Relaxed structures from a DFT study of these cases:
- Mo(CO)6 adsorbed on a full inhibitor layer of ethanethiol (bound by EtSH + OH* → C2H5S* + H2O; 4.5 per nm²) on amorphous Al2O3 with 7.2 OH per nm²
- the reaction [C2H5S]* + Mo(CO)6 → [C2H5S]Mo(CO)5* + CO at a full inhibitor layer of ethanethiol (bound by EtSH + OH* → C2H5S* + H2O; 4.5 per nm²) on amorphous Al2O3 with 7.2 OH per nm²
- the reaction Mo(CO)6 → Mo(CO)5* + CO at a full inhibitor layer of ethanethiol (bound by EtSH + OH* → C2H5S* + H2O; 4.5 per nm²) on amorphous Al2O3 with 7.2 OH per nm²
- Mo(CO)6 adsorbed on a full inhibitor layer of ethanethiol (bound by EtSH + OH* → C2H5S* + H2O; 4.5 per nm²), less one molecule per cell, on amorphous Al2O3 with 7.2 OH per nm²
- the reaction Mo(CO)6 → Mo(CO)5* + CO at a full inhibitor layer of ethanethiol (bound by EtSH + OH* → C2H5S* + H2O; 4.5 per nm²), less one molecule per cell, on amorphous Al2O3 with 7.2 OH per nm²
- the reaction [C2H5S]* + Mo(CO)6 → [C2H5S]Mo(CO)5* + CO at a full inhibitor layer of ethanethiol (bound by EtSH + OH* → C2H5S* + H2O; 4.5 per nm²), less one molecule per cell, on amorphous Al2O3 with 7.2 OH per nm²

They can include metastable forms and reference structures, such as a clean host or a free molecule. Learned potentials proposed many of the starting structures, and made any amorphous part.

A slab (Al36C16H34MoO62S5), relaxed in r2SCAN+rVV10 with the first 52 atoms held:
154
Lattice="10.3634 0 0 -0.0736 10.699 0 0 0 32.5" pbc="T T F"
H 0.559 4.656 6
H 9.607 0.713 6.199
H 5.632 10.403 6.731
O 0.467 5.129 6.829
O 9.748 10.666 6.761
H 9.216 6.821 7.071
O 5.081 10.394 7.52
H 5.85 3.325 7.611
H 1.074 0.032 7.696
O 8.667 6.339 7.703
O 9.895 2.857 7.856
O 7.309 9.059 7.923
O 7.394 1.112 8.008
O 5.21 2.731 8.013
O 2.407 3.369 8.13
Al 9.449 4.684 8.081
Al 1.776 5.05 8.104
O 2.843 6.349 8.106
Al 8.641 10.293 8.097
O 1.708 0.529 8.281
Al 1.059 2.227 8.485
Al 5.694 1.061 8.626
O 7.882 4.029 8.639
O 9.609 8.793 8.656
Al 8.473 2.212 8.85
Al 5.698 9.097 8.78
Al 8.071 7.672 8.858
O 3.776 9.044 9.201
Al 3.864 3.176 9.336
O 0.419 4.942 9.326
O 9.387 0.712 9.424
Al 3.141 7.388 9.432
O 4.031 1.361 9.509
O 6.329 7.542 9.528
Al 2.936 10.63 9.5
O 5.972 10.427 9.972
Al 6.879 4.149 10.114
O 0.801 2.328 10.245
O 5.134 4.168 10.174
Al 10.305 8.272 10.16
O 1.593 7.613 10.329
O 9.011 7.104 10.36
O 7.605 2.534 10.503
O 2.728 4.054 10.619
Al 0.226 0.58 10.739
O 4.096 6.629 10.674
Al 0.954 4.024 10.781
O 1.936 10.629 10.955
O 7.274 5.504 11.122
Al 5.875 6.843 11.183
O 9.971 9.604 11.252
Al 4.009 4.947 11.604
Al 5.884 10.14 11.649
Al 8.895 5.905 11.683
O 10.031 4.495 11.919
Al 8.064 1.872 12.084
Al 1.975 7.246 12.064
O 9.756 1.29 12.249
O 6.401 8.493 12.164
O 6.841 0.685 12.531
O 2.457 5.639 12.562
O 5.241 5.969 12.634
O 4.433 10.554 12.628
O 4.55 3.584 12.745
O 0.307 7.432 12.704
Al 2.582 10.404 12.684
Al 10.074 9.091 12.901
O 2.8 8.524 12.994
O 7.74 3.201 13.202
O 2.343 1.403 13.365
O 8.575 5.906 13.425
O 0.912 10.158 13.54
Al 0.439 1.159 13.748
Al 3.534 2.611 13.827
Al 6.071 3.491 13.757
Al 9.438 4.304 13.805
Al 7.017 8.542 13.9
Al 5.597 0.443 13.997
O 8.788 8.557 13.959
O 0.231 2.883 14.335
Al 2.158 5.322 14.293
Al 5.149 6.222 14.341
Al 9.71 6.914 14.435
O 5.171 2.055 14.506
O 0.435 5.465 14.542
H 1.157 3.245 14.621
O 6.811 10.151 14.718
O 2.596 3.727 14.754
Al 2.899 8.229 14.763
O 3.423 6.515 14.885
O 6.026 7.565 14.873
O 9.555 0.807 15.049
O 6.064 4.807 14.969
O 8.644 3.968 15.488
S 4.012 9.976 15.657
Al 8.145 10.618 15.788
O 8.615 6.603 15.91
S 0.902 8.221 15.87
Al 9.352 2.411 15.971
Al 7.509 5.199 16.002
H 2.936 1.353 16.095
O 7.782 1.528 16.52
H 8.428 7.402 16.475
C 2.957 0.385 16.598
H 1.88 10.659 16.554
H 4.918 3.28 16.931
H 1.57 6.115 16.907
H 4.503 5.782 17.042
C 1.173 7.061 17.278
H 6.052 8.553 17.311
H 7.401 1.629 17.402
S 8.368 9.196 17.48
S 0.384 2.69 17.665
H 3.366 3.662 17.69
H 0.174 6.863 17.664
H 6.196 10.256 17.727
C 4.452 3.753 17.799
C 4.845 5.209 17.905
C 3.461 0.54 18.017
H 4.491 0.899 18.029
H 3.061 7.897 17.951
C 6.58 9.26 17.952
S 6.647 5.518 18.08
C 2.062 7.677 18.337
H 0.729 0.403 18.388
H 2.848 1.276 18.539
H 3.35 10.295 18.56
H 9.45 0.91 18.701
H 4.749 3.208 18.695
H 1.627 8.604 18.716
C 0.123 1.232 18.76
H 4.405 5.671 18.791
H 2.162 6.982 19.173
O 7.177 1.641 19.294
C 6.399 8.939 19.417
H 6.745 7.928 19.619
C 7.341 2.727 19.668
H 5.339 8.993 19.683
O 0.15 5.307 19.872
C 9.421 4.983 19.982
H 6.948 9.632 20.054
C 0.49 1.573 20.193
H 1.513 1.946 20.272
Mo 7.452 4.579 20.421
H 10.191 2.341 20.592
H 0.398 0.685 20.823
C 5.519 4.379 21.025
O 4.44 4.282 21.402
C 7.463 6.37 21.445
C 8.043 3.77 22.115
O 7.489 7.272 22.149
O 8.391 3.268 23.091
O 4.025 1.752 25.824
C 3.796 0.684 26.095

A slab (Al36C15H34MoO61S5), relaxed in r2SCAN+rVV10 with the first 52 atoms held:
152
Lattice="10.3634 0 0 -0.0736 10.699 0 0 0 32.5" pbc="T T F"
H 0.559 4.656 6
H 9.607 0.713 6.199
H 5.632 10.403 6.731
O 0.467 5.129 6.829
O 9.748 10.666 6.761
H 9.216 6.821 7.071
O 5.081 10.394 7.52
H 5.85 3.325 7.611
H 1.074 0.032 7.696
O 8.667 6.339 7.703
O 9.895 2.857 7.856
O 7.309 9.059 7.923
O 7.394 1.112 8.008
O 5.21 2.731 8.013
O 2.407 3.369 8.13
Al 9.449 4.684 8.081
Al 1.776 5.05 8.104
O 2.843 6.349 8.106
Al 8.641 10.293 8.097
O 1.708 0.529 8.281
Al 1.059 2.227 8.485
Al 5.694 1.061 8.626
O 7.882 4.029 8.639
O 9.609 8.793 8.656
Al 8.473 2.212 8.85
Al 5.698 9.097 8.78
Al 8.071 7.672 8.858
O 3.776 9.044 9.201
Al 3.864 3.176 9.336
O 0.419 4.942 9.326
O 9.387 0.712 9.424
Al 3.141 7.388 9.432
O 4.031 1.361 9.509
O 6.329 7.542 9.528
Al 2.936 10.63 9.5
O 5.972 10.427 9.972
Al 6.879 4.149 10.114
O 0.801 2.328 10.245
O 5.134 4.168 10.174
Al 10.305 8.272 10.16
O 1.593 7.613 10.329
O 9.011 7.104 10.36
O 7.605 2.534 10.503
O 2.728 4.054 10.619
Al 0.226 0.58 10.739
O 4.096 6.629 10.674
Al 0.954 4.024 10.781
O 1.936 10.629 10.955
O 7.274 5.504 11.122
Al 5.875 6.843 11.183
O 9.971 9.604 11.252
Al 4.009 4.947 11.604
Al 5.884 10.14 11.649
Al 8.895 5.905 11.684
O 10.03 4.495 11.919
Al 8.063 1.872 12.084
Al 1.974 7.246 12.064
O 9.756 1.291 12.248
O 6.401 8.493 12.164
O 6.84 0.685 12.531
O 2.456 5.639 12.562
O 5.241 5.969 12.633
O 4.432 10.554 12.628
O 4.55 3.584 12.745
O 0.307 7.432 12.704
Al 2.582 10.405 12.684
Al 10.074 9.091 12.901
O 2.8 8.524 12.994
O 7.74 3.201 13.202
O 2.343 1.403 13.365
O 8.574 5.907 13.425
O 0.912 10.159 13.54
Al 0.439 1.159 13.748
Al 3.534 2.611 13.827
Al 6.07 3.49 13.757
Al 9.437 4.304 13.806
Al 7.017 8.541 13.9
Al 5.597 0.443 13.997
O 8.788 8.556 13.96
O 0.23 2.883 14.335
Al 2.157 5.322 14.293
Al 5.149 6.222 14.341
Al 9.709 6.913 14.437
O 5.17 2.055 14.506
O 0.435 5.465 14.543
H 1.156 3.246 14.62
O 6.811 10.15 14.717
O 2.595 3.727 14.753
Al 2.9 8.229 14.762
O 3.422 6.515 14.884
O 6.027 7.564 14.873
O 9.555 0.807 15.049
O 6.063 4.806 14.969
O 8.642 3.968 15.489
S 4.013 9.976 15.658
Al 8.145 10.617 15.786
O 8.616 6.601 15.914
S 0.902 8.221 15.868
Al 9.35 2.411 15.971
Al 7.507 5.198 16.004
H 2.93 1.35 16.091
O 7.78 1.528 16.517
H 8.43 7.399 16.479
C 2.955 0.385 16.598
H 1.88 10.655 16.557
H 4.894 3.296 16.916
H 1.585 6.121 16.909
H 4.49 5.798 17.037
C 1.177 7.064 17.277
H 6.054 8.555 17.317
H 7.397 1.627 17.398
S 8.37 9.198 17.48
S 0.379 2.695 17.665
H 3.346 3.679 17.682
H 0.178 6.857 17.658
H 6.198 10.259 17.732
C 4.432 3.766 17.787
C 4.83 5.221 17.898
C 3.463 0.548 18.015
H 4.492 0.908 18.022
H 3.055 7.914 17.96
C 6.583 9.262 17.955
S 6.633 5.523 18.077
C 2.055 7.688 18.341
H 0.729 0.411 18.398
H 2.849 1.284 18.535
H 3.355 10.304 18.562
H 9.449 0.916 18.708
H 4.731 3.216 18.68
H 1.611 8.612 18.715
C 0.121 1.24 18.766
H 4.391 5.682 18.785
H 2.155 6.996 19.178
O 7.168 1.641 19.284
C 6.408 8.941 19.421
H 6.764 7.934 19.623
C 7.328 2.728 19.656
H 5.348 8.984 19.689
O 0.118 5.338 19.851
C 9.392 5.005 19.965
H 6.951 9.641 20.057
C 0.488 1.59 20.196
H 1.511 1.965 20.273
Mo 7.429 4.58 20.412
H 10.188 2.36 20.591
H 0.399 0.706 20.832
C 5.496 4.355 21.012
O 4.421 4.241 21.393
C 7.414 6.361 21.453
C 8.029 3.769 22.106
O 7.419 7.255 22.166
O 8.384 3.261 23.075

A slab (Al36C14H30MoO63S4), relaxed in r2SCAN+rVV10 with the first 52 atoms held:
148
Lattice="10.3634 0 0 -0.0736 10.699 0 0 0 32.5" pbc="T T F"
H 0.559 4.656 6
H 9.607 0.713 6.199
H 5.632 10.403 6.731
O 0.467 5.129 6.829
O 9.748 10.666 6.761
H 9.216 6.821 7.071
O 5.081 10.394 7.52
H 5.85 3.325 7.611
H 1.074 0.032 7.696
O 8.667 6.339 7.703
O 9.895 2.857 7.856
O 7.309 9.059 7.923
O 7.394 1.112 8.008
O 5.21 2.731 8.013
O 2.407 3.369 8.13
Al 9.449 4.684 8.081
Al 1.776 5.05 8.104
O 2.843 6.349 8.106
Al 8.641 10.293 8.097
O 1.708 0.529 8.281
Al 1.059 2.227 8.485
Al 5.694 1.061 8.626
O 7.882 4.029 8.639
O 9.609 8.793 8.656
Al 8.473 2.212 8.85
Al 5.698 9.097 8.78
Al 8.071 7.672 8.858
O 3.776 9.044 9.201
Al 3.864 3.176 9.336
O 0.419 4.942 9.326
O 9.387 0.712 9.424
Al 3.141 7.388 9.432
O 4.031 1.361 9.509
O 6.329 7.542 9.528
Al 2.936 10.63 9.5
O 5.972 10.427 9.972
Al 6.879 4.149 10.114
O 0.801 2.328 10.245
O 5.134 4.168 10.174
Al 10.305 8.272 10.16
O 1.593 7.613 10.329
O 9.011 7.104 10.36
O 7.605 2.534 10.503
O 2.728 4.054 10.619
Al 0.226 0.58 10.739
O 4.096 6.629 10.674
Al 0.954 4.024 10.781
O 1.936 10.629 10.955
O 7.274 5.504 11.122
Al 5.875 6.843 11.183
O 9.971 9.604 11.252
Al 4.009 4.947 11.604
Al 8.895 5.91 11.682
Al 5.882 10.14 11.652
O 10.032 4.5 11.915
Al 8.058 1.867 12.083
Al 1.976 7.247 12.068
O 9.749 1.282 12.245
O 6.404 8.496 12.168
O 6.84 0.679 12.54
O 2.46 5.638 12.566
O 5.24 5.971 12.634
O 4.433 10.55 12.642
O 4.543 3.583 12.746
O 0.308 7.431 12.702
Al 2.582 10.402 12.68
Al 10.071 9.086 12.901
O 2.805 8.524 13.001
O 7.736 3.2 13.192
O 2.348 1.4 13.36
O 8.581 5.91 13.422
O 0.913 10.155 13.534
Al 0.432 1.148 13.739
Al 6.071 3.494 13.748
Al 3.535 2.611 13.834
Al 9.453 4.311 13.786
Al 7.015 8.554 13.91
Al 5.595 0.442 14.01
O 8.786 8.553 13.961
O 0.244 2.88 14.287
Al 2.167 5.324 14.297
Al 5.156 6.224 14.344
Al 9.701 6.912 14.447
O 5.171 2.059 14.512
O 0.445 5.472 14.546
H 1.163 3.238 14.587
O 6.812 10.161 14.746
O 2.597 3.724 14.771
Al 2.924 8.227 14.769
O 6.08 4.814 14.949
O 3.43 6.509 14.895
O 5.994 7.595 14.871
O 9.563 0.804 15.058
O 8.692 3.979 15.455
S 4.012 9.976 15.718
H 2.411 1.04 15.784
Al 8.136 10.654 15.819
Al 9.389 2.426 15.933
O 8.583 6.597 15.918
S 0.909 8.225 15.859
Al 7.518 5.145 16.018
C 2.866 0.395 16.535
O 7.812 1.587 16.501
H 8.444 7.381 16.506
H 1.535 6.121 16.906
H 2.002 10.468 16.946
H 4.666 4.209 17.071
H 4.379 1.8 17.191
H 7.235 1.893 17.207
O 0.185 2.499 17.205
H 0.625 3.338 17.345
C 1.188 7.087 17.278
H 6.175 8.374 17.326
S 8.423 9.238 17.515
C 3.557 1.212 17.606
H 4.664 5.901 17.57
H 0.199 6.939 17.709
C 4.95 4.891 17.873
H 3.139 7.85 17.863
H 6.159 10.028 17.925
H 2.827 1.899 18.04
C 6.654 9.061 18.026
S 6.781 4.843 18.091
C 2.147 7.681 18.291
H 3.952 0.575 18.399
H 1.772 8.632 18.671
H 3.179 4.528 19.046
H 2.257 6.996 19.135
C 4.266 4.512 19.174
O 10.053 4.736 19.241
O 0.829 0.285 19.343
O 6.689 1.438 19.295
H 4.556 3.509 19.489
C 6.573 8.561 19.454
H 7.052 7.585 19.551
H 5.525 8.453 19.749
C 9.738 3.814 19.839
C 0.121 0.979 19.906
C 7.632 1.723 19.882
H 4.527 5.207 19.974
H 7.053 9.255 20.145
Mo 9.254 2.205 21.024
C 8.033 3.429 22.128
C 8.817 0.613 22.242
C 0.485 2.681 22.231
O 7.343 4.116 22.724
O 1.367 2.94 22.909
O 8.504 10.427 22.924

A slab (Al36C14H30MoO63S4), relaxed in r2SCAN+rVV10 with the first 52 atoms held:
148
Lattice="10.3634 0 0 -0.0736 10.699 0 0 0 32.5" pbc="T T F"
H 0.559 4.656 6
H 9.607 0.713 6.199
H 5.632 10.403 6.731
O 0.467 5.129 6.829
O 9.748 10.666 6.761
H 9.216 6.821 7.071
O 5.081 10.394 7.52
H 5.85 3.325 7.611
H 1.074 0.032 7.696
O 8.667 6.339 7.703
O 9.895 2.857 7.856
O 7.309 9.059 7.923
O 7.394 1.112 8.008
O 5.21 2.731 8.013
O 2.407 3.369 8.13
Al 9.449 4.684 8.081
Al 1.776 5.05 8.104
O 2.843 6.349 8.106
Al 8.641 10.293 8.097
O 1.708 0.529 8.281
Al 1.059 2.227 8.485
Al 5.694 1.061 8.626
O 7.882 4.029 8.639
O 9.609 8.793 8.656
Al 8.473 2.212 8.85
Al 5.698 9.097 8.78
Al 8.071 7.672 8.858
O 3.776 9.044 9.201
Al 3.864 3.176 9.336
O 0.419 4.942 9.326
O 9.387 0.712 9.424
Al 3.141 7.388 9.432
O 4.031 1.361 9.509
O 6.329 7.542 9.528
Al 2.936 10.63 9.5
O 5.972 10.427 9.972
Al 6.879 4.149 10.114
O 0.801 2.328 10.245
O 5.134 4.168 10.174
Al 10.305 8.272 10.16
O 1.593 7.613 10.329
O 9.011 7.104 10.36
O 7.605 2.534 10.503
O 2.728 4.054 10.619
Al 0.226 0.58 10.739
O 4.096 6.629 10.674
Al 0.954 4.024 10.781
O 1.936 10.629 10.955
O 7.274 5.504 11.122
Al 5.875 6.843 11.183
O 9.971 9.604 11.252
Al 4.009 4.947 11.604
Al 8.896 5.908 11.684
Al 5.883 10.139 11.651
O 10.034 4.498 11.92
Al 8.059 1.87 12.085
Al 1.976 7.247 12.069
O 9.751 1.289 12.242
O 6.401 8.491 12.162
O 6.837 0.682 12.537
O 2.461 5.639 12.568
O 5.24 5.971 12.634
O 4.43 10.547 12.64
O 4.55 3.583 12.744
O 0.307 7.433 12.7
Al 2.579 10.401 12.677
Al 10.07 9.088 12.901
O 2.805 8.524 13.004
O 7.742 3.196 13.204
O 2.346 1.4 13.357
O 8.58 5.91 13.425
O 0.912 10.159 13.531
Al 0.429 1.153 13.735
Al 3.533 2.612 13.825
Al 6.073 3.486 13.754
Al 9.457 4.315 13.802
Al 7.01 8.534 13.9
Al 5.591 0.44 14.004
O 8.782 8.554 13.957
O 0.241 2.875 14.321
Al 2.166 5.321 14.301
Al 5.155 6.213 14.346
Al 9.704 6.917 14.444
O 5.164 2.053 14.507
O 0.445 5.476 14.542
H 1.163 3.237 14.621
O 6.796 10.138 14.724
O 2.597 3.721 14.763
Al 2.931 8.224 14.771
O 3.431 6.505 14.897
O 5.998 7.58 14.874
O 9.546 0.796 15.035
O 6.083 4.806 14.951
O 8.697 3.99 15.479
S 4.028 9.967 15.735
H 2.384 0.986 15.768
S 0.912 8.238 15.848
Al 8.116 10.647 15.784
Al 9.354 2.416 15.928
O 8.588 6.611 15.916
Al 7.517 5.162 16.023
O 7.729 1.584 16.411
C 2.875 0.387 16.536
H 8.45 7.393 16.503
H 1.549 6.15 16.93
H 2.044 10.45 16.993
H 4.38 1.841 17.095
H 4.658 4.256 17.065
H 7.185 1.846 17.159
O 0.072 2.466 17.268
C 1.173 7.112 17.28
H 6.221 8.377 17.416
H 4.622 5.953 17.544
S 8.459 9.278 17.507
C 3.568 1.272 17.553
H 0.364 1.624 17.62
H 0.174 6.945 17.678
C 4.923 4.952 17.862
H 3.079 7.939 17.927
H 2.845 1.986 17.955
H 6.196 10.05 17.964
S 6.752 4.942 18.097
C 6.709 9.095 18.078
C 2.08 7.735 18.323
H 3.978 0.683 18.376
H 1.661 8.671 18.696
H 3.147 4.568 19.017
O 10.027 4.898 19.115
O 6.768 1.51 19.236
C 4.232 4.576 19.16
H 2.188 7.05 19.167
H 4.539 3.582 19.49
C 6.68 8.634 19.522
H 7.18 7.671 19.631
O 0.835 0.556 19.692
C 9.698 4.029 19.773
C 7.641 1.89 19.876
H 5.644 8.514 19.852
H 4.473 5.285 19.955
C 0.091 1.256 20.21
H 7.167 9.358 20.178
Mo 9.135 2.545 21.099
C 7.79 3.883 21.899
O 7.037 4.633 22.312
C 0.246 3.192 22.382
C 8.6 1.113 22.465
O 1.059 3.545 23.101
O 8.305 0.314 23.225

A slab (Al36C14H30MoO63S4), relaxed in r2SCAN+rVV10 with the first 52 atoms held:
148
Lattice="10.3634 0 0 -0.0736 10.699 0 0 0 32.5" pbc="T T F"
H 0.559 4.656 6
H 9.607 0.713 6.199
H 5.632 10.403 6.731
O 0.467 5.129 6.829
O 9.748 10.666 6.761
H 9.216 6.821 7.071
O 5.081 10.394 7.52
H 5.85 3.325 7.611
H 1.074 0.032 7.696
O 8.667 6.339 7.703
O 9.895 2.857 7.856
O 7.309 9.059 7.923
O 7.394 1.112 8.008
O 5.21 2.731 8.013
O 2.407 3.369 8.13
Al 9.449 4.684 8.081
Al 1.776 5.05 8.104
O 2.843 6.349 8.106
Al 8.641 10.293 8.097
O 1.708 0.529 8.281
Al 1.059 2.227 8.485
Al 5.694 1.061 8.626
O 7.882 4.029 8.639
O 9.609 8.793 8.656
Al 8.473 2.212 8.85
Al 5.698 9.097 8.78
Al 8.071 7.672 8.858
O 3.776 9.044 9.201
Al 3.864 3.176 9.336
O 0.419 4.942 9.326
O 9.387 0.712 9.424
Al 3.141 7.388 9.432
O 4.031 1.361 9.509
O 6.329 7.542 9.528
Al 2.936 10.63 9.5
O 5.972 10.427 9.972
Al 6.879 4.149 10.114
O 0.801 2.328 10.245
O 5.134 4.168 10.174
Al 10.305 8.272 10.16
O 1.593 7.613 10.329
O 9.011 7.104 10.36
O 7.605 2.534 10.503
O 2.728 4.054 10.619
Al 0.226 0.58 10.739
O 4.096 6.629 10.674
Al 0.954 4.024 10.781
O 1.936 10.629 10.955
O 7.274 5.504 11.122
Al 5.875 6.843 11.183
O 9.971 9.604 11.252
Al 4.009 4.947 11.604
Al 8.895 5.91 11.682
Al 5.882 10.14 11.652
O 10.032 4.5 11.915
Al 8.058 1.867 12.084
Al 1.976 7.247 12.068
O 9.749 1.283 12.245
O 6.404 8.496 12.168
O 6.84 0.679 12.54
O 2.46 5.638 12.565
O 5.24 5.971 12.633
O 4.433 10.55 12.642
O 4.543 3.584 12.747
O 0.309 7.432 12.701
Al 2.582 10.402 12.68
Al 10.072 9.087 12.901
O 2.806 8.524 13.001
O 7.736 3.2 13.193
O 2.348 1.4 13.361
O 8.581 5.911 13.422
O 0.914 10.155 13.534
Al 0.432 1.149 13.74
Al 6.071 3.494 13.748
Al 3.535 2.611 13.834
Al 9.453 4.312 13.786
Al 7.016 8.553 13.909
Al 5.595 0.442 14.01
O 8.786 8.553 13.961
O 0.244 2.88 14.289
Al 2.168 5.324 14.297
Al 5.157 6.224 14.344
Al 9.702 6.913 14.447
O 5.172 2.059 14.511
O 0.445 5.472 14.545
H 1.163 3.239 14.589
O 6.812 10.159 14.744
O 2.597 3.724 14.772
Al 2.927 8.228 14.77
O 6.08 4.813 14.949
O 3.431 6.509 14.895
O 5.995 7.595 14.871
O 9.564 0.804 15.059
O 8.693 3.982 15.456
S 4.015 9.975 15.722
H 2.387 1.014 15.781
Al 8.134 10.655 15.817
Al 9.385 2.427 15.933
O 8.583 6.6 15.917
S 0.911 8.222 15.86
Al 7.519 5.148 16.017
C 2.866 0.392 16.537
O 7.802 1.59 16.489
H 8.446 7.384 16.506
H 1.595 6.131 16.901
H 2.022 10.461 16.976
H 4.364 1.839 17.138
H 4.653 4.284 17.071
H 7.221 1.901 17.189
O 0.172 2.498 17.214
C 1.196 7.077 17.273
H 6.178 8.383 17.328
H 0.609 3.338 17.357
S 8.428 9.243 17.516
C 3.562 1.243 17.579
H 4.694 5.961 17.619
H 0.203 6.881 17.675
C 4.959 4.936 17.89
H 3.095 7.917 17.917
H 6.167 10.034 17.938
H 2.826 1.923 18.014
C 6.66 9.065 18.031
S 6.789 4.84 18.092
C 2.102 7.698 18.318
H 3.983 0.629 18.377
H 1.675 8.625 18.701
H 3.188 4.575 19.065
C 4.275 4.534 19.184
H 2.223 7.006 19.156
O 6.741 1.437 19.306
O 10.092 4.733 19.277
O 0.891 0.302 19.363
H 4.548 3.516 19.468
H 7.06 7.578 19.545
C 6.582 8.555 19.456
H 5.535 8.448 19.753
C 0.176 0.985 19.93
C 7.682 1.715 19.899
C 9.78 3.812 19.877
H 4.557 5.199 20.002
H 7.065 9.245 20.151
Mo 9.298 2.194 21.052
C 8.069 3.41 22.158
C 8.858 0.592 22.256
C 0.523 2.661 22.272
O 7.377 4.09 22.759
O 8.543 10.398 22.926
O 1.401 2.918 22.954

A slab (Al36C14H30MoO63S4), relaxed in r2SCAN+rVV10 with the first 52 atoms held:
148
Lattice="10.3634 0 0 -0.0736 10.699 0 0 0 32.5" pbc="T T F"
H 0.559 4.656 6
H 9.607 0.713 6.199
H 5.632 10.403 6.731
O 0.467 5.129 6.829
O 9.748 10.666 6.761
H 9.216 6.821 7.071
O 5.081 10.394 7.52
H 5.85 3.325 7.611
H 1.074 0.032 7.696
O 8.667 6.339 7.703
O 9.895 2.857 7.856
O 7.309 9.059 7.923
O 7.394 1.112 8.008
O 5.21 2.731 8.013
O 2.407 3.369 8.13
Al 9.449 4.684 8.081
Al 1.776 5.05 8.104
O 2.843 6.349 8.106
Al 8.641 10.293 8.097
O 1.708 0.529 8.281
Al 1.059 2.227 8.485
Al 5.694 1.061 8.626
O 7.882 4.029 8.639
O 9.609 8.793 8.656
Al 8.473 2.212 8.85
Al 5.698 9.097 8.78
Al 8.071 7.672 8.858
O 3.776 9.044 9.201
Al 3.864 3.176 9.336
O 0.419 4.942 9.326
O 9.387 0.712 9.424
Al 3.141 7.388 9.432
O 4.031 1.361 9.509
O 6.329 7.542 9.528
Al 2.936 10.63 9.5
O 5.972 10.427 9.972
Al 6.879 4.149 10.114
O 0.801 2.328 10.245
O 5.134 4.168 10.174
Al 10.305 8.272 10.16
O 1.593 7.613 10.329
O 9.011 7.104 10.36
O 7.605 2.534 10.503
O 2.728 4.054 10.619
Al 0.226 0.58 10.739
O 4.096 6.629 10.674
Al 0.954 4.024 10.781
O 1.936 10.629 10.955
O 7.274 5.504 11.122
Al 5.875 6.843 11.183
O 9.971 9.604 11.252
Al 4.009 4.947 11.604
Al 8.897 5.911 11.685
Al 5.879 10.139 11.651
O 10.035 4.494 11.922
Al 8.057 1.866 12.083
Al 1.975 7.244 12.068
O 9.75 1.287 12.249
O 6.401 8.496 12.165
O 6.832 0.683 12.534
O 2.457 5.634 12.567
O 5.238 5.97 12.63
O 4.427 10.55 12.637
O 4.535 3.585 12.749
O 0.305 7.425 12.696
Al 2.578 10.397 12.682
Al 10.068 9.078 12.899
O 2.801 8.519 13.005
O 7.736 3.195 13.195
O 2.343 1.398 13.366
O 8.583 5.905 13.424
O 0.908 10.151 13.531
Al 0.428 1.14 13.745
Al 6.069 3.494 13.744
Al 3.532 2.607 13.834
Al 9.457 4.311 13.79
Al 7.009 8.555 13.908
Al 5.587 0.443 14.006
O 8.779 8.547 13.954
O 0.249 2.865 14.337
Al 2.166 5.326 14.3
Al 5.156 6.225 14.341
O 5.167 2.06 14.51
O 0.444 5.469 14.549
Al 9.692 6.911 14.458
H 1.189 3.234 14.593
O 6.806 10.165 14.733
O 2.58 3.715 14.776
Al 2.918 8.222 14.776
O 6.088 4.818 14.931
O 3.428 6.502 14.895
O 5.978 7.605 14.866
O 9.562 0.794 15.069
O 8.701 3.978 15.454
S 4.012 9.976 15.71
H 2.419 1.039 15.802
Al 8.118 10.649 15.822
Al 9.368 2.419 15.923
O 8.573 6.591 15.92
S 0.897 8.236 15.855
Al 7.518 5.135 16.021
C 2.883 0.394 16.549
O 7.799 1.597 16.482
H 8.43 7.377 16.511
H 4.634 4.219 16.979
H 1.245 6.109 16.969
H 2.024 10.465 16.97
H 7.195 1.958 17.141
H 4.413 1.793 17.186
H 0.851 3.125 17.178
O 0.117 2.515 17.287
C 1.154 7.141 17.316
H 6.099 8.494 17.301
H 4.739 5.916 17.452
S 8.393 9.222 17.492
C 3.596 1.206 17.611
H 3.282 7.465 17.615
C 4.945 4.894 17.777
H 0.224 7.224 17.878
S 6.758 4.723 18.049
C 6.633 9.086 18.046
H 2.885 1.897 18.071
H 6.197 10.087 18.059
C 2.339 7.577 18.153
H 4 0.568 18.399
H 2.238 8.615 18.467
H 3.134 4.623 18.912
C 4.216 4.579 19.066
H 2.391 6.964 19.055
C 8.14 1.767 19.428
H 4.466 3.579 19.419
H 7.016 7.459 19.416
C 6.574 8.457 19.423
O 7.046 1.414 19.5
C 0.282 0.323 19.594
Mo 10.099 2.286 19.601
C 9.765 4.312 19.665
O 9.665 5.451 19.743
H 5.531 8.364 19.739
O 0.601 9.948 19.688
H 4.477 5.286 19.856
H 7.099 9.067 20.159
C 1.618 2.592 20.308
O 2.589 2.661 20.918
C 9.708 2.151 21.512
O 9.469 2.075 22.636
O 4.602 2.908 25.871
C 4.712 3.15 26.965
